Relaxed crystal structures

KGaGe2O6 (C2221), relaxed in r2SCAN:
{"group": "C222_1", "cell": {"a": 12.121, "b": 7.392, "c": 7.301}, "sites": [["K", "4a", 0.8994, 0, 0], ["Ga", "4a", 0.1961, 0, 0], ["Ge", "8c", 0.1228, 0.3715, 0.1797], ["O", "8c", 0.0958, 0.1492, 0.1152], ["O", "8c", 0.2216, 0.3582, 0.3495], ["O", "4b", 0, 0.4785, 0.25], ["O", "4a", 0.6787, 0, 0]]}

CsGaGe2O6 (C2221), relaxed in r2SCAN:
{"group": "C222_1", "cell": {"a": 12.672, "b": 7.571, "c": 7.455}, "sites": [["Cs", "4a", 0.898, 0, 0], ["Ga", "4a", 0.2048, 0, 0], ["Ge", "8c", 0.122, 0.3679, 0.1771], ["O", "8c", 0.1088, 0.1497, 0.1087], ["O", "8c", 0.2173, 0.3702, 0.3432], ["O", "4b", 0, 0.453, 0.25], ["O", "4a", 0.6664, 0, 0]]}

RbGaGe2O6 (Fdd2), relaxed in r2SCAN:
{"group": "Fdd2", "cell": {"a": 23.452, "b": 7.771, "c": 7.667}, "sites": [["Rb", "8a", 0, 0, 0.51], ["Ga", "8a", 0, 0, 0.0038], ["Ge", "16b", 0.334, -0.0054, 0.0054], ["O", "16b", 0.9391, 0.0712, 0.1342], ["O", "16b", 0.0246, 0.1785, 0.8662], ["O", "16b", 0.3903, 0.9246, 0.1391]]}

CsGaSi2O6 (C2221), relaxed in r2SCAN:
{"group": "C222_1", "cell": {"a": 12.358, "b": 7.416, "c": 7.292}, "sites": [["Cs", "4a", 0.8946, 0, 0], ["Ga", "4a", 0.21, 0, 0], ["Si", "8c", 0.1187, 0.3678, 0.1709], ["O", "8c", 0.1146, 0.1608, 0.1021], ["O", "8c", 0.2106, 0.3878, 0.3251], ["O", "4b", 0, 0.4225, 0.25], ["O", "4a", 0.647, 0, 0]]}

CsAlSi2O6 (C2221), relaxed in r2SCAN:
{"group": "C222_1", "cell": {"a": 12.322, "b": 7.384, "c": 7.243}, "sites": [["Cs", "4a", 0.8973, 0, 0], ["Al", "4a", 0.2127, 0, 0], ["Si", "8c", 0.1208, 0.3653, 0.1717], ["O", "8c", 0.1245, 0.1584, 0.1005], ["O", "8c", 0.2096, 0.3972, 0.3299], ["O", "4b", 0, 0.4086, 0.25], ["O", "4a", 0.646, 0, 0]]}

RbGaGe2O6 (C2221), relaxed in r2SCAN:
{"group": "C222_1", "cell": {"a": 11.96, "b": 7.59, "c": 7.558}, "sites": [["Rb", "4b", 0, 0.8411, 0.25], ["Ga", "4a", 0.2046, 0, 0], ["Ge", "8c", 0.1261, 0.3664, 0.1731], ["O", "8c", 0.1013, 0.1531, 0.1], ["O", "8c", 0.2252, 0.3642, 0.3386], ["O", "4b", 0, 0.4624, 0.25], ["O", "4a", 0.6743, 0, 0]]}

FrGaSi2O6 (C2221), relaxed in r2SCAN:
{"group": "C222_1", "cell": {"a": 12.501, "b": 7.477, "c": 7.334}, "sites": [["Fr", "4a", 0.8954, 0, 0], ["Ga", "4a", 0.2135, 0, 0], ["Si", "8c", 0.1184, 0.3662, 0.1694], ["O", "8c", 0.1197, 0.1617, 0.0985], ["O", "8c", 0.2084, 0.3925, 0.3231], ["O", "4b", 0, 0.41, 0.25], ["O", "4a", 0.642, 0, 0]]}

RbAlSi2O6 (C2221), relaxed in r2SCAN:
{"group": "C222_1", "cell": {"a": 11.981, "b": 7.249, "c": 7.162}, "sites": [["Rb", "4a", 0.896, 0, 0], ["Al", "4a", 0.2046, 0, 0], ["Si", "8c", 0.1215, 0.3691, 0.1747], ["O", "8c", 0.1133, 0.1569, 0.1076], ["O", "8c", 0.2147, 0.3882, 0.334], ["O", "4b", 0, 0.4365, 0.25], ["O", "4a", 0.6567, 0, 0]]}

RbGaSi2O6 (C2221), relaxed in r2SCAN:
{"group": "C222_1", "cell": {"a": 12.039, "b": 7.285, "c": 7.208}, "sites": [["Rb", "4a", 0.8936, 0, 0], ["Ga", "4a", 0.2033, 0, 0], ["Si", "8c", 0.1192, 0.3707, 0.1735], ["O", "8c", 0.1049, 0.1599, 0.1078], ["O", "8c", 0.2144, 0.3788, 0.3291], ["O", "4b", 0, 0.4451, 0.25], ["O", "4a", 0.656, 0, 0]]}

FrAlSi2O6 (C2221), relaxed in r2SCAN:
{"group": "C222_1", "cell": {"a": 12.476, "b": 7.447, "c": 7.281}, "sites": [["Fr", "4a", 0.8979, 0, 0], ["Al", "4a", 0.217, 0, 0], ["Si", "8c", 0.1203, 0.3631, 0.1699], ["O", "8c", 0.1305, 0.1596, 0.0964], ["O", "8c", 0.2066, 0.4021, 0.3277], ["O", "4b", 0, 0.3919, 0.25], ["O", "4a", 0.6395, 0, 0]]}

RbAlSi2O6 (C2221), relaxed in PBEsol:
{"group": "C222_1", "cell": {"a": 11.971, "b": 7.256, "c": 7.173}, "sites": [["Rb", "4a", 0.896, 0, 0], ["Al", "4a", 0.2038, 0, 0], ["Si", "8c", 0.1215, 0.3691, 0.175], ["O", "8c", 0.1115, 0.1561, 0.1083], ["O", "8c", 0.2155, 0.3862, 0.3344], ["O", "4b", 0, 0.4403, 0.25], ["O", "4a", 0.6585, 0, 0]]}

RbAlSi2O6 (C2221), relaxed in LDA:
{"group": "C222_1", "cell": {"a": 11.799, "b": 7.151, "c": 7.088}, "sites": [["Rb", "4a", 0.8959, 0, 0], ["Al", "4a", 0.2015, 0, 0], ["Si", "8c", 0.1217, 0.3702, 0.1761], ["O", "8c", 0.1088, 0.1556, 0.1102], ["O", "8c", 0.2168, 0.3838, 0.3359], ["O", "4b", 0, 0.4464, 0.25], ["O", "4a", 0.6607, 0, 0]]}

RbAlSi2O6 (P21), relaxed in r2SCAN:
{"group": "P2_1", "cell": {"a": 7.654, "b": 5.203, "c": 7.788, "beta": 91.27}, "sites": [["Rb", "2a", 0.1086, 0.75, 0.3416], ["Al", "2a", 0.223, 0.2649, 0.0752], ["Si", "2a", 0.8223, 0.2671, 0.1422], ["Si", "2a", 0.5203, 0.16, 0.381], ["O", "2a", 1.0281, 0.2298, 0.193], ["O", "2a", 0.2157, 1.0658, 0.8967], ["O", "2a", 0.2361, 0.5866, 0.0166], ["O", "2a", 0.3787, 0.1858, 0.231], ["O", "2a", 0.7216, 0.1801, 0.3183], ["O", "2a", 0.5006, -0.1185, 0.4732]]}

RbAlSi2O6 (Cc), relaxed in r2SCAN:
{"group": "Cc", "cell": {"a": 7.336, "b": 15.136, "c": 5.261, "beta": 92.64}, "sites": [["Rb", "4a", 0.51, 0.0809, 0.75], ["Al", "4a", 0.2762, 0.1794, 0.2354], ["Si", "4a", 0.6985, 0.2135, 0.236], ["Si", "4a", -0.0262, 0.0552, 0.3148], ["O", "4a", 0.9074, 0.0066, 1.0482], ["O", "4a", 0.1884, 0.0756, 0.3266], ["O", "4a", 0.8609, 0.1459, 0.3343], ["O", "4a", 0.5113, 0.1575, 0.2624], ["O", "4a", 0.2137, 0.201, 0.9181], ["O", "4a", 0.2195, 0.2634, 0.4406]]}
